Relaxed structures from a DFT study of these cases:
- a Si dangling bond (backed by three Si, a centre of the Pb family) with added H near the interface of Si2N2O on Si(001)
- a Si dangling bond (backed by three Si, a centre of the Pb family) near the interface of Si2N2O on Si(001)

They can include metastable forms and reference structures, such as a clean host or a free molecule. Learned potentials proposed many of the starting structures, and made any amorphous part.

A periodic cell (H9N50O25Si161, charge -1), relaxed in r2SCAN:
245
Lattice="11.5491 0 0 0 11.5491 0 -0.0578 0.2343 28.0609" pbc="T T T"
O 7.35 7.48 0.102
N 11.318 0.229 0.166
N 3.492 3.332 0.355
Si 9.484 3.91 0.72
Si 6.529 11.483 0.673
Si 1.373 0.332 0.894
Si 5.093 3.698 0.92
Si 5.885 7.632 0.865
Si 1.355 7.768 0.908
Si 9.692 0.096 0.985
Si 10.468 7.808 0.991
Si 2.066 4.022 1.139
Si 1.89 9.808 2.04
Si 5.811 1.809 2.1
Si 9.614 5.87 2.079
Si 5.955 9.644 2.1
Si 9.518 2.061 2.249
Si 5.578 5.71 2.181
Si 9.75 9.674 2.254
Si 1.663 2.084 2.41
Si 1.912 5.981 2.363
Si 7.635 5.814 3.445
Si 3.891 9.758 3.379
Si 3.801 1.916 3.477
Si 7.617 1.99 3.59
Si 11.465 5.777 3.599
Si 7.778 9.618 3.572
Si 0.085 9.749 3.62
Si 11.352 2.043 3.742
Si 3.819 5.932 3.684
Si 3.821 0.048 4.883
Si 3.825 3.882 4.855
Si 7.664 3.938 4.895
Si 7.673 7.702 4.914
Si 11.525 7.766 4.921
Si 3.858 7.896 4.915
Si 7.691 11.584 4.913
Si 11.504 0.078 5.016
Si 11.468 3.948 5.049
Si 5.729 3.937 6.239
Si 1.921 0.075 6.298
Si 5.748 0.061 6.258
Si 1.927 3.896 6.263
Si 9.533 3.936 6.338
Si 9.593 7.748 6.3
Si 1.918 7.786 6.274
Si 5.759 7.804 6.302
Si 9.569 11.599 6.338
Si 1.916 2.005 7.649
Si 5.751 2.015 7.604
Si 1.932 5.823 7.609
Si 5.723 5.837 7.63
Si 9.582 2 7.671
Si 9.585 5.838 7.694
Si 1.882 9.701 7.656
Si 5.751 9.725 7.671
Si 9.566 9.676 7.682
Si -0.016 1.993 9.002
Si 3.84 2.022 8.995
Si 7.646 2.01 9.007
Si 0.012 5.811 8.986
Si 3.815 5.821 9.015
Si 7.636 5.828 9.017
Si 3.813 9.715 9.025
Si 11.512 9.692 9.021
Si 7.649 9.721 9.061
Si -0.015 7.734 10.329
Si 3.807 7.754 10.343
Si 3.819 0.128 10.376
Si 7.632 0.132 10.407
Si -0.007 3.901 10.389
Si 3.813 3.906 10.418
Si 7.659 3.902 10.412
Si 7.608 7.749 10.351
Si 11.508 11.629 10.375
Si 9.57 7.668 11.608
Si 1.892 0.163 11.728
Si 9.581 0.165 11.709
Si 5.702 7.732 11.716
Si 1.898 7.768 11.701
Si 5.711 0.113 11.779
Si 1.887 3.902 11.815
Si 5.731 3.879 11.794
Si 9.614 3.896 11.762
H 11.268 9.704 11.778
Si 9.879 9.656 12.757
Si 1.907 9.748 12.966
Si 5.746 9.67 13.013
Si 5.744 5.815 13.116
Si 9.559 5.847 13.061
Si 1.919 5.876 13.112
Si 9.642 1.999 13.177
Si 1.888 1.998 13.259
Si 5.721 2.004 13.254
Si 7.802 9.523 14.098
Si 3.799 9.703 14.321
Si 0.042 9.847 14.329
Si 11.487 6.002 14.385
Si 7.731 1.925 14.536
Si 3.847 5.807 14.509
Si 7.672 5.774 14.477
Si 3.789 1.985 14.706
Si 11.513 2.043 14.689
Si 7.687 11.322 15.545
Si 3.788 7.815 15.715
Si 7.601 7.78 15.688
Si -0.019 8.002 15.679
Si -0.001 4.195 15.843
Si 7.816 3.881 15.905
Si 3.816 11.439 15.904
Si 11.45 11.507 15.968
Si 3.806 4.004 16.082
Si 9.547 8.214 16.898
Si 5.878 10.69 16.869
Si 5.667 8.176 17.05
Si 1.862 7.867 17.076
Si 5.893 3.67 17.223
Si 9.365 11.117 17.157
Si 9.737 4.415 17.32
Si 1.799 4.643 17.322
Si 1.842 11.113 17.252
O 9.269 1.008 17.994
N 1.698 6.301 18.032
N 1.913 9.45 17.98
N 9.099 9.586 18.053
N 6.077 2.193 18.267
H 10.081 3.348 18.286
O 5.323 7.27 18.431
O 1.496 3.508 18.495
Si 9.764 6.58 18.456
N 1.943 0.663 18.607
N 6.304 4.692 18.627
Si 6.161 0.489 18.707
N 8.26 7.147 19.103
Si 1.734 2.206 19.417
Si 5.503 5.981 19.419
Si 8.846 1.459 19.478
Si 6.637 3.263 19.504
Si 8.3 8.846 19.472
N 11.022 7.048 19.639
N 4.862 11.209 19.594
Si 3.323 0.345 19.707
Si 1.115 6.556 19.675
Si 1.66 9.457 19.679
N 7.497 0.478 19.874
H 7.928 6.671 19.937
O 6.818 9.383 19.939
N 3.376 2.053 19.974
N 8.238 3.016 19.967
N 4.107 5.141 20.002
O 0.083 9.66 20.034
N 2.106 7.911 20.34
O 10.121 1.17 20.439
N 2.526 10.629 20.606
Si 4.119 3.417 20.665
Si 10.848 8.403 20.715
Si 5.51 10.011 20.74
N 1.333 5.316 20.785
O 6.267 6.473 20.835
N 0.807 2.487 20.938
O 5.711 3.126 20.851
N 9.229 8.79 20.942
Si 2.994 5.475 21.243
N 4.725 8.592 21.435
Si 7.488 0.337 21.586
Si 10.844 2.067 21.585
Si 8.429 3.266 21.679
O 10.042 3.495 21.786
Si 1.337 3.903 21.781
Si 3.072 8.13 21.806
N 3.053 3.881 21.878
N 6.021 11.135 21.986
H 7.692 4.44 22.126
Si 5.905 7.453 22.105
O -0.025 8.192 22.185
Si 2.416 10.778 22.276
N 8.707 10.979 22.337
N 8.031 1.772 22.489
N 3.047 6.583 22.521
Si 8.681 9.295 22.477
N 7.166 8.476 22.749
O 3.604 11.728 22.731
O 1.067 11.421 22.84
N 2.585 9.259 22.987
Si 5.128 0.321 23.217
N 10.746 1.422 23.211
Si 9.13 0.718 23.406
N 5.163 2.033 23.385
H 6.04 2.535 23.407
N 0.799 4.26 23.436
N 5.374 6.388 23.468
H 6.785 8.815 23.633
Si 11.093 8.074 23.743
Si 0.804 1.083 23.887
O 7.939 6.06 23.866
N 10.524 6.498 23.936
N 9.73 9.127 23.913
N 2.192 2.122 23.96
Si 3.767 5.974 23.992
Si 3.867 2.605 24.3
N 3.488 4.313 24.444
Si 11.309 5.1 24.422
Si 6.518 5.965 24.612
Si 2.187 9.361 24.641
Si 1.882 3.675 24.668
Si 9.202 5.942 24.822
N 0.872 8.217 24.846
N 5.399 11.351 24.814
H 1.772 10.696 24.95
N 8.513 11.566 24.903
N 9.864 4.351 25.014
H 5.212 10.404 25.118
O 6.54 4.462 25.222
Si 9.199 10.035 25.278
N 3.201 6.785 25.411
O 0.554 0.715 25.45
O 3.448 9.299 25.736
O 6.428 7.105 25.78
N 0.659 5.535 25.875
Si 1.504 6.984 25.876
N 4.116 2.071 25.969
Si 5.405 0.967 26.07
N 6.85 1.95 26.143
O 8.069 9.189 26.103
O 8.911 6.684 26.241
N 9.781 1.739 26.322
N 1.62 3.24 26.335
O 10.405 10.489 26.281
Si 8.246 0.978 26.368
Si 9.749 3.433 26.445
Si 10.967 0.478 26.543
Si 6.863 3.618 26.597
Si 7.694 7.703 26.605
Si 3.543 7.947 26.651
Si 2.93 2.432 27.145
Si 0.786 4.42 27.258
N 8.357 3.882 27.362
N 1.981 7.675 27.392
O 5.436 11.648 27.457
O 5.768 4.234 27.573
H 10.013 8.188 27.639
N 10.776 3.983 27.694
O 4.711 8.03 27.728
O 2.396 1.011 27.786
N 8.131 0.283 28.002

A periodic cell (H9N50O25Si161, charge -1), relaxed in r2SCAN:
245
Lattice="11.5491 0 0 0 11.5491 0 -0.0578 0.2343 28.0609" pbc="T T T"
O 7.357 7.476 0.105
N 11.323 0.244 0.171
N 3.495 3.355 0.34
Si 9.486 3.923 0.722
Si 6.538 11.497 0.68
Si 1.379 0.346 0.899
Si 5.097 3.718 0.905
Si 5.893 7.639 0.872
Si 1.359 7.782 0.911
Si 9.697 0.11 0.992
Si 10.477 7.821 0.991
Si 2.076 4.04 1.137
Si 1.896 9.822 2.037
Si 5.815 1.84 2.079
Si 9.622 5.884 2.077
Si 5.959 9.656 2.094
Si 9.526 2.08 2.247
Si 5.586 5.717 2.184
Si 9.753 9.686 2.252
Si 1.674 2.106 2.407
Si 1.919 5.998 2.365
Si 7.642 5.832 3.44
Si 3.902 9.772 3.363
Si 3.818 1.954 3.461
Si 7.612 2.023 3.566
Si 11.472 5.792 3.597
Si 7.78 9.64 3.564
Si 0.091 9.765 3.613
Si 11.361 2.058 3.733
Si 3.826 5.947 3.687
Si 3.844 0.075 4.849
Si 7.678 0.07 4.88
Si 3.833 3.9 4.868
Si 7.668 3.957 4.892
Si 7.676 7.723 4.91
Si 11.534 7.783 4.918
Si 3.868 7.917 4.913
Si 11.512 0.096 5.006
Si 11.475 3.962 5.049
Si 5.743 3.948 6.25
Si 1.949 0.114 6.258
Si 5.754 0.074 6.251
Si 9.555 0.092 6.297
Si 1.929 3.913 6.271
Si 9.537 3.953 6.335
Si 1.925 7.798 6.271
Si 5.765 7.812 6.304
Si 9.602 7.764 6.289
Si 1.925 2.012 7.649
Si 5.761 2.018 7.607
Si 1.943 5.847 7.609
Si 5.735 5.85 7.639
Si 1.946 9.749 7.596
Si 9.515 9.723 7.615
Si 9.582 2.013 7.666
Si 9.577 5.862 7.683
Si 5.755 9.734 7.662
Si 11.511 10.034 8.768
Si -0.013 2.023 8.995
Si 3.849 2.033 8.993
Si 7.656 2.013 9.014
Si 0.007 5.739 8.956
Si 3.822 5.818 9.02
Si 7.648 5.83 9.031
Si 3.828 9.721 9.028
Si 7.654 9.725 9.058
H 0.017 8.717 9.698
Si 3.83 7.753 10.337
Si 3.84 0.134 10.367
Si 7.661 0.12 10.409
Si -0.015 0.161 10.384
Si -0.01 3.902 10.41
Si 3.819 3.902 10.429
Si 7.661 3.902 10.424
Si 7.646 7.76 10.361
Si 0.019 7.346 10.599
Si 1.923 0.155 11.726
Si 5.726 7.712 11.718
Si 9.57 7.687 11.703
Si 9.612 11.645 11.731
Si 5.731 0.124 11.777
Si 1.896 3.891 11.823
Si 5.736 3.876 11.801
Si 9.609 3.889 11.773
Si 1.975 7.711 11.768
Si 9.631 9.65 12.956
Si 1.908 9.734 12.964
Si 5.701 9.668 12.99
Si 5.753 5.802 13.134
Si 9.557 5.826 13.107
Si 9.656 1.973 13.184
Si 1.95 5.833 13.166
Si 1.895 1.986 13.265
Si 5.723 2.004 13.264
Si 7.671 9.53 14.217
Si 0.004 9.814 14.292
Si 11.498 5.976 14.407
Si 3.781 9.685 14.35
Si 7.735 1.927 14.542
Si 7.664 5.751 14.518
Si 3.874 5.77 14.555
Si -0.03 2.031 14.698
Si 3.793 1.977 14.72
Si 7.66 11.357 15.605
Si 3.787 7.791 15.734
Si -0.017 7.983 15.678
Si 7.597 7.739 15.752
Si 7.819 3.864 15.935
Si 0.004 4.175 15.868
Si 3.803 11.435 15.918
Si 11.44 11.486 15.949
Si 3.816 3.981 16.117
Si 9.561 8.213 16.918
Si 5.848 10.684 16.909
Si 1.861 7.86 17.088
Si 5.653 8.176 17.077
Si 5.895 3.648 17.244
Si 9.368 11.111 17.175
Si 9.742 4.405 17.341
Si 1.804 4.637 17.337
Si 1.831 11.102 17.26
O 9.288 1.002 18.012
N 1.692 6.299 18.042
N 1.91 9.442 17.988
N 9.106 9.583 18.067
N 6.085 2.182 18.292
H 10.089 3.348 18.317
O 5.322 7.263 18.449
O 1.495 3.507 18.512
Si 9.77 6.574 18.474
N 1.936 0.659 18.609
N 6.309 4.684 18.64
Si 6.16 0.486 18.738
N 8.262 7.147 19.108
Si 1.731 2.201 19.428
Si 5.505 5.971 19.433
Si 8.853 1.453 19.494
Si 6.643 3.258 19.523
Si 8.302 8.843 19.488
N 4.86 11.207 19.619
Si 3.319 0.339 19.716
Si 1.116 6.553 19.69
N 11.021 7.043 19.657
Si 1.656 9.452 19.688
N 7.505 0.468 19.888
H 7.92 6.668 19.936
O 6.818 9.38 19.945
N 3.375 2.047 19.977
N 8.243 3.01 19.982
N 4.109 5.133 20.01
O 0.077 9.655 20.033
N 2.106 7.909 20.349
O 10.127 1.163 20.454
N 2.517 10.627 20.611
Si 4.119 3.409 20.674
Si 10.848 8.402 20.729
N 1.336 5.311 20.794
O 6.272 6.468 20.844
Si 5.514 10.006 20.759
N 0.81 2.483 20.948
O 5.711 3.121 20.865
N 9.229 8.785 20.956
Si 2.997 5.469 21.253
N 4.728 8.586 21.442
Si 7.496 0.333 21.602
Si 10.848 2.063 21.599
Si 8.435 3.263 21.695
O 10.048 3.492 21.795
Si 1.338 3.899 21.792
Si 3.075 8.127 21.815
N 3.055 3.874 21.885
N 6.029 11.131 22
H 7.697 4.437 22.138
Si 5.909 7.45 22.115
O -0.018 8.206 22.195
Si 2.418 10.777 22.283
N 8.718 10.977 22.348
N 8.037 1.769 22.501
N 3.05 6.58 22.527
Si 8.685 9.293 22.493
O 3.61 11.731 22.719
N 7.165 8.481 22.755
O 1.071 11.421 22.848
N 2.594 9.26 22.994
Si 5.128 0.324 23.224
N 10.751 1.421 23.223
Si 9.136 0.716 23.42
N 5.165 2.036 23.387
H 6.045 2.533 23.426
N 0.802 4.259 23.441
N 5.378 6.388 23.472
H 6.776 8.826 23.634
Si 11.1 8.081 23.755
Si 0.81 1.082 23.898
O 7.946 6.07 23.862
N 10.533 6.503 23.934
N 9.732 9.127 23.927
N 2.197 2.122 23.963
Si 3.772 5.974 24.001
Si 3.871 2.607 24.306
N 3.49 4.315 24.448
Si 11.315 5.106 24.427
Si 6.527 5.966 24.613
Si 1.884 3.675 24.674
Si 2.198 9.365 24.65
Si 9.208 5.948 24.82
N 5.395 11.356 24.821
N 0.879 8.226 24.854
N 8.513 11.568 24.912
N 9.868 4.358 25.013
H 1.793 10.705 24.953
H 5.21 10.409 25.127
O 6.554 4.46 25.209
Si 9.2 10.038 25.291
N 3.208 6.789 25.415
O 0.562 0.712 25.459
O 3.461 9.301 25.74
O 6.436 7.104 25.781
N 0.665 5.543 25.876
Si 1.511 6.99 25.884
N 4.12 2.077 25.972
Si 5.409 0.973 26.077
N 6.853 1.956 26.143
O 8.068 9.192 26.111
O 8.919 6.69 26.238
N 9.786 1.746 26.316
N 1.616 3.243 26.336
O 10.408 10.496 26.29
Si 8.25 0.987 26.374
Si 9.753 3.441 26.445
Si 10.971 0.486 26.551
Si 6.867 3.626 26.594
Si 7.699 7.704 26.61
Si 3.552 7.949 26.657
Si 2.932 2.443 27.146
Si 0.788 4.429 27.262
N 8.36 3.89 27.36
N 1.991 7.681 27.396
O 5.445 11.655 27.462
O 5.767 4.26 27.554
H 10.011 8.199 27.641
N 10.777 3.994 27.692
O 4.724 8.031 27.728
O 2.401 1.022 27.787
N 8.139 0.296 28.004

A periodic cell (H9N50O25Si161, net moment 1 μB), relaxed in r2SCAN:
245
Lattice="11.5491 0 0 0 11.5491 0 -0.0578 0.2343 28.0609" pbc="T T T"
O 7.355 7.474 0.101
N 11.324 0.229 0.167
N 3.499 3.332 0.357
Si 9.491 3.909 0.716
Si 6.536 11.481 0.67
Si 1.38 0.332 0.891
Si 5.099 3.697 0.92
Si 5.891 7.628 0.863
Si 1.364 7.766 0.905
Si 9.699 0.095 0.982
Si 10.476 7.805 0.99
Si 2.072 4.021 1.138
Si 1.897 9.806 2.036
Si 5.812 1.807 2.102
Si 9.621 5.868 2.077
Si 5.961 9.641 2.096
Si 9.524 2.06 2.247
Si 5.583 5.708 2.184
Si 9.756 9.672 2.25
Si 1.669 2.084 2.409
Si 1.92 5.979 2.363
Si 7.642 5.813 3.445
Si 3.897 9.755 3.376
Si 3.805 1.914 3.482
Si 7.622 1.986 3.587
Si 11.472 5.774 3.596
Si 7.784 9.615 3.568
Si 0.092 9.745 3.614
Si 11.358 2.039 3.739
Si 3.824 5.927 3.688
Si 3.826 0.043 4.883
Si 3.831 3.878 4.865
Si 7.669 3.934 4.892
Si 7.68 7.702 4.913
Si 11.532 7.764 4.916
Si 3.865 7.894 4.914
Si 7.696 11.579 4.908
Si 11.51 0.073 5.011
Si 11.475 3.945 5.045
Si 5.74 3.935 6.245
Si 1.924 0.067 6.296
Si 5.755 0.057 6.255
Si 1.927 3.892 6.268
Si 9.539 3.933 6.332
Si 1.923 7.784 6.272
Si 5.766 7.803 6.3
Si 9.602 7.75 6.298
Si 9.576 11.592 6.332
Si 1.921 1.994 7.65
Si 5.76 2.007 7.606
Si 1.938 5.824 7.611
Si 5.734 5.839 7.633
Si 9.58 1.993 7.662
Si 9.584 5.837 7.684
Si 1.897 9.695 7.661
Si 5.755 9.724 7.668
Si 9.579 9.677 7.687
Si 3.847 2.019 8.992
Si 7.655 2.006 9.009
Si 11.528 1.999 8.994
Si 0.006 5.791 8.978
Si 3.824 5.808 9.012
Si 7.648 5.831 9.023
Si -0.015 9.689 9.031
Si 3.821 9.712 9.032
Si 7.656 9.721 9.052
Si -0.009 7.71 10.315
Si 3.836 7.741 10.33
Si -0.015 0.099 10.368
Si 3.835 0.129 10.372
Si 7.66 0.12 10.403
Si -0.006 3.895 10.397
Si 3.818 3.899 10.416
Si 7.661 3.901 10.41
Si 7.642 7.762 10.353
H 1.872 9.523 11.164
Si 9.607 7.721 11.632
Si 9.612 0.113 11.724
Si 1.914 0.217 11.738
Si 5.726 7.716 11.709
Si 1.914 7.756 11.677
Si 5.73 0.135 11.771
Si 1.894 3.9 11.81
Si 5.736 3.881 11.791
Si 9.611 3.892 11.761
Si 9.617 9.656 12.932
Si 1.905 9.767 12.941
Si 5.705 9.677 12.974
Si 5.751 5.811 13.12
Si 1.929 5.852 13.126
Si 9.575 5.857 13.058
Si 9.656 1.984 13.178
Si 1.89 2.031 13.283
Si 5.723 2.014 13.257
Si 7.669 9.544 14.204
Si 3.787 9.695 14.327
Si -0.013 9.824 14.267
Si 11.495 5.987 14.385
Si 7.735 1.942 14.53
Si 3.856 5.792 14.514
Si 7.681 5.774 14.473
Si 3.795 1.999 14.714
Si 11.512 2.051 14.696
Si 7.659 11.37 15.591
Si 3.778 7.801 15.711
Si 7.602 7.75 15.731
Si -0.014 7.995 15.655
Si 7.824 3.888 15.909
Si -0.002 4.194 15.854
Si 3.795 11.446 15.898
Si 11.438 11.498 15.931
Si 3.813 4.007 16.098
Si 9.563 8.224 16.902
Si 5.844 10.695 16.889
Si 1.857 7.87 17.076
Si 5.651 8.179 17.057
Si 5.9 3.673 17.23
Si 1.826 11.108 17.249
Si 9.367 11.123 17.163
Si 9.738 4.42 17.328
Si 1.8 4.648 17.326
O 9.292 1.012 17.999
N 1.689 6.309 18.025
N 1.906 9.449 17.974
N 9.107 9.592 18.048
N 6.089 2.197 18.264
H 10.082 3.353 18.292
O 5.318 7.269 18.427
O 1.491 3.511 18.491
Si 9.773 6.584 18.461
N 1.934 0.665 18.594
N 6.314 4.698 18.627
Si 6.159 0.499 18.722
N 8.262 7.157 19.085
Si 1.728 2.208 19.415
Si 5.503 5.981 19.421
Si 8.854 1.462 19.483
Si 6.646 3.267 19.507
Si 8.302 8.851 19.474
N 11.022 7.048 19.642
N 4.86 11.215 19.6
Si 3.318 0.346 19.704
Si 1.117 6.559 19.68
Si 1.656 9.458 19.679
N 7.503 0.478 19.871
H 7.915 6.676 19.909
O 6.817 9.387 19.925
N 3.374 2.054 19.958
N 8.246 3.019 19.968
N 4.108 5.139 19.995
O 0.078 9.658 20.023
N 2.108 7.914 20.335
O 10.127 1.169 20.442
N 2.518 10.634 20.599
Si 4.119 3.414 20.66
Si 10.847 8.405 20.719
Si 5.514 10.012 20.744
O 5.711 3.123 20.845
N 1.338 5.315 20.78
O 6.272 6.477 20.828
N 0.81 2.488 20.934
N 9.228 8.79 20.941
Si 2.998 5.473 21.241
N 4.729 8.591 21.429
Si 7.496 0.337 21.588
Si 10.849 2.067 21.59
Si 8.436 3.268 21.684
O 10.048 3.496 21.786
Si 1.339 3.902 21.782
Si 3.076 8.131 21.805
N 3.057 3.878 21.873
N 6.029 11.136 21.984
H 7.695 4.441 22.127
Si 5.909 7.453 22.106
O -0.021 8.198 22.184
Si 2.419 10.781 22.273
N 8.716 10.979 22.335
N 8.039 1.772 22.487
N 3.052 6.583 22.516
Si 8.684 9.296 22.481
N 7.166 8.481 22.745
O 3.611 11.734 22.709
O 1.071 11.423 22.838
N 2.592 9.262 22.983
Si 5.131 0.325 23.213
N 10.752 1.423 23.214
Si 9.136 0.717 23.408
N 5.168 2.036 23.381
H 6.048 2.534 23.417
N 0.804 4.26 23.433
N 5.379 6.388 23.464
H 6.78 8.825 23.626
Si 11.098 8.075 23.744
Si 0.811 1.083 23.889
O 7.943 6.062 23.862
N 10.53 6.499 23.932
N 9.733 9.126 23.914
N 2.199 2.122 23.958
Si 3.773 5.974 23.99
Si 3.873 2.606 24.299
N 3.493 4.314 24.439
Si 11.314 5.101 24.42
Si 6.523 5.966 24.611
Si 2.195 9.363 24.64
Si 1.887 3.676 24.667
Si 9.207 5.943 24.819
N 0.879 8.22 24.843
N 5.398 11.352 24.81
H 1.786 10.7 24.946
N 8.517 11.565 24.903
N 9.869 4.352 25.011
H 5.213 10.405 25.114
O 6.546 4.463 25.221
Si 9.203 10.034 25.28
N 3.207 6.785 25.408
O 0.563 0.714 25.452
O 3.456 9.298 25.735
O 6.431 7.107 25.777
N 0.665 5.535 25.871
Si 1.509 6.985 25.873
N 4.123 2.074 25.968
Si 5.41 0.967 26.067
N 6.856 1.95 26.142
O 8.073 9.189 26.107
O 8.916 6.684 26.238
N 9.788 1.738 26.321
N 1.628 3.241 26.334
O 10.41 10.489 26.282
Si 8.252 0.978 26.366
Si 9.756 3.433 26.441
Si 10.973 0.478 26.542
Si 6.869 3.618 26.595
Si 7.698 7.702 26.603
Si 3.55 7.945 26.648
Si 2.938 2.433 27.143
Si 0.792 4.421 27.255
N 8.364 3.881 27.361
N 1.988 7.673 27.39
O 5.443 11.648 27.455
O 5.777 4.234 27.576
H 10.017 8.183 27.638
N 10.782 3.983 27.692
O 4.715 8.025 27.73
O 2.404 1.012 27.786
N 8.138 0.284 28.002

A periodic cell (H9N50O25Si161, charge +1), relaxed in r2SCAN:
245
Lattice="11.5491 0 0 0 11.5491 0 -0.0578 0.2343 28.0609" pbc="T T T"
O 7.361 7.474 0.104
N 11.325 0.232 0.169
N 3.501 3.333 0.361
Si 9.49 3.913 0.711
Si 6.542 11.483 0.665
Si 1.38 0.336 0.889
Si 5.102 3.701 0.914
Si 5.896 7.63 0.861
Si 1.366 7.77 0.904
Si 9.7 0.099 0.979
Si 10.48 7.81 0.985
Si 2.074 4.026 1.136
Si 1.901 9.811 2.032
Si 5.822 1.81 2.093
Si 9.623 5.873 2.07
Si 5.967 9.645 2.091
Si 9.525 2.065 2.242
Si 5.59 5.71 2.179
Si 9.759 9.676 2.245
Si 1.672 2.089 2.407
Si 1.925 5.983 2.36
Si 7.647 5.815 3.437
Si 3.904 9.76 3.365
Si 3.816 1.914 3.464
Si 7.627 1.992 3.584
Si 11.474 5.776 3.588
Si 7.789 9.62 3.562
Si 0.095 9.75 3.607
Si 11.357 2.043 3.734
Si 3.831 5.93 3.68
Si 3.85 3.875 4.844
Si 3.836 0.049 4.869
Si 7.677 3.941 4.888
Si 7.684 7.706 4.902
Si -0.011 7.767 4.903
Si 3.877 7.901 4.899
Si 7.699 11.584 4.902
Si 11.51 0.077 5.004
Si 11.478 3.949 5.038
Si 5.758 0.067 6.246
Si 1.945 3.875 6.233
Si 5.75 3.94 6.239
Si 1.934 7.787 6.249
Si 1.931 0.082 6.275
Si 9.576 0.053 6.328
Si 9.546 3.94 6.332
Si 5.774 7.806 6.292
Si 9.608 7.752 6.281
Si 1.928 2 7.642
Si 5.762 2.015 7.599
Si 1.991 5.808 7.554
Si 5.75 5.846 7.628
Si 1.916 9.707 7.628
Si 9.58 2.001 7.662
Si 9.596 5.853 7.68
Si 5.76 9.73 7.652
Si 9.561 9.673 7.669
Si 0.065 5.752 8.906
Si -0.017 2.014 8.985
Si 3.851 2.027 8.985
Si 7.655 2.015 9.006
Si 3.837 5.811 9.005
Si 7.661 5.83 9.029
Si 3.83 9.725 9.015
Si 11.528 9.75 8.976
Si 7.65 9.739 9.052
Si 0.275 7.732 10.128
Si 3.812 7.756 10.314
Si 7.547 7.774 10.339
Si -0.009 0.117 10.368
Si 3.84 0.134 10.362
Si 7.65 0.133 10.406
Si 0.005 3.908 10.4
Si 3.821 3.904 10.413
Si 7.654 3.903 10.415
H 10.436 7.333 10.8
Si 9.61 0.141 11.71
Si 1.921 0.178 11.723
Si 5.667 7.723 11.73
Si 1.951 7.762 11.742
Si 5.724 0.135 11.776
Si 1.901 3.894 11.815
Si 5.73 3.88 11.797
Si 9.606 3.903 11.754
Si 9.313 7.75 11.853
Si 5.689 9.684 12.988
Si 9.65 9.728 12.979
Si 1.914 9.765 12.963
Si 5.729 5.806 13.129
Si 9.534 5.811 13.136
Si 1.91 5.854 13.129
Si 9.66 1.998 13.184
Si 1.892 2.001 13.271
Si 5.718 2.012 13.264
Si 7.659 9.531 14.213
Si 0.024 9.831 14.307
Si 11.486 5.998 14.409
Si 3.777 9.704 14.354
Si 7.733 1.937 14.531
Si 3.839 5.8 14.528
Si 7.634 5.751 14.523
Si -0.031 2.047 14.698
Si 3.789 1.989 14.719
Si 7.661 11.364 15.599
Si 3.775 7.807 15.73
Si -0.022 7.999 15.685
Si 7.595 7.745 15.752
Si 7.813 3.863 15.938
Si -0.003 4.191 15.863
Si 3.797 11.448 15.922
Si 11.44 11.506 15.956
Si 3.8 4.002 16.102
Si 9.556 8.22 16.922
Si 5.845 10.694 16.906
Si 1.856 7.87 17.096
Si 5.646 8.181 17.076
Si 5.885 3.664 17.247
Si 9.366 11.119 17.177
Si 9.736 4.413 17.341
Si 1.796 4.648 17.342
Si 1.828 11.11 17.27
O 9.28 1.011 18
N 1.686 6.308 18.036
N 1.905 9.449 17.984
N 9.102 9.589 18.056
N 6.077 2.194 18.277
H 10.094 3.342 18.293
O 5.315 7.268 18.436
O 1.487 3.506 18.495
Si 9.77 6.579 18.479
N 1.931 0.665 18.608
N 6.306 4.695 18.63
Si 6.156 0.498 18.738
N 8.257 7.154 19.092
Si 1.727 2.209 19.429
Si 5.498 5.978 19.433
Si 8.852 1.462 19.491
Si 6.644 3.267 19.517
Si 8.298 8.848 19.488
N 4.857 11.21 19.604
Si 3.317 0.345 19.718
Si 1.114 6.558 19.695
N 11.019 7.046 19.652
Si 1.652 9.457 19.692
N 7.502 0.478 19.877
H 7.904 6.674 19.915
O 6.812 9.386 19.926
N 3.375 2.054 19.964
N 8.245 3.02 19.97
N 4.104 5.137 20.001
O 0.071 9.656 20.023
N 2.104 7.913 20.344
O 10.13 1.169 20.441
N 2.516 10.632 20.607
Si 4.118 3.412 20.672
Si 10.845 8.406 20.729
N 1.336 5.311 20.788
O 6.273 6.475 20.834
Si 5.511 10.008 20.753
N 0.81 2.486 20.942
O 5.712 3.125 20.854
N 9.224 8.786 20.949
Si 2.996 5.471 21.251
N 4.727 8.587 21.433
Si 7.495 0.336 21.596
Si 10.848 2.065 21.594
Si 8.437 3.269 21.69
O 10.049 3.496 21.786
Si 1.338 3.9 21.793
Si 3.076 8.13 21.815
N 3.055 3.876 21.882
N 6.027 11.135 21.988
H 7.696 4.443 22.129
Si 5.908 7.451 22.114
O -0.02 8.205 22.19
Si 2.419 10.78 22.283
N 8.717 10.978 22.339
N 8.04 1.772 22.489
N 3.05 6.582 22.524
Si 8.682 9.295 22.491
O 3.611 0.189 22.707
N 7.162 8.485 22.749
O 1.07 11.421 22.845
N 2.596 9.263 22.992
Si 5.129 0.326 23.217
N 10.752 1.423 23.217
Si 9.138 0.717 23.412
N 5.17 2.037 23.384
H 6.05 2.533 23.426
N 0.803 4.258 23.439
N 5.378 6.387 23.468
H 6.769 8.838 23.623
Si 11.1 8.078 23.751
Si 0.812 1.084 23.893
O 7.944 6.067 23.863
N 10.532 6.501 23.933
N 9.732 9.126 23.921
N 2.2 2.122 23.962
Si 3.773 5.973 23.997
Si 3.874 2.607 24.302
N 3.493 4.314 24.445
Si 11.315 5.103 24.423
Si 6.525 5.966 24.613
Si 2.197 9.366 24.649
Si 1.888 3.675 24.671
Si 9.208 5.946 24.819
N 5.396 11.351 24.813
N 0.88 8.223 24.85
N 8.517 11.566 24.905
N 9.868 4.354 25.012
H 1.79 10.704 24.953
H 5.21 10.405 25.117
O 6.549 4.462 25.218
Si 9.202 10.035 25.285
N 3.208 6.786 25.413
O 0.565 0.715 25.456
O 3.459 9.3 25.742
O 6.431 7.104 25.782
N 0.666 5.537 25.875
Si 1.51 6.987 25.876
N 4.125 2.075 25.971
Si 5.411 0.967 26.069
N 6.856 1.95 26.145
O 8.071 9.192 26.112
O 8.918 6.687 26.239
N 9.788 1.74 26.323
N 1.628 3.241 26.339
O 10.409 10.491 26.288
Si 8.253 0.981 26.366
Si 9.757 3.435 26.441
Si 10.973 0.479 26.543
Si 6.87 3.619 26.593
Si 7.699 7.703 26.603
Si 3.553 7.946 26.651
Si 2.939 2.433 27.144
Si 0.792 4.423 27.255
N 8.363 3.883 27.361
N 1.99 7.674 27.394
O 5.444 11.648 27.458
O 5.777 4.24 27.571
H 10.021 8.187 27.634
N 10.783 3.984 27.693
O 4.716 8.026 27.736
O 2.407 1.013 27.79
N 8.141 0.284 28.002
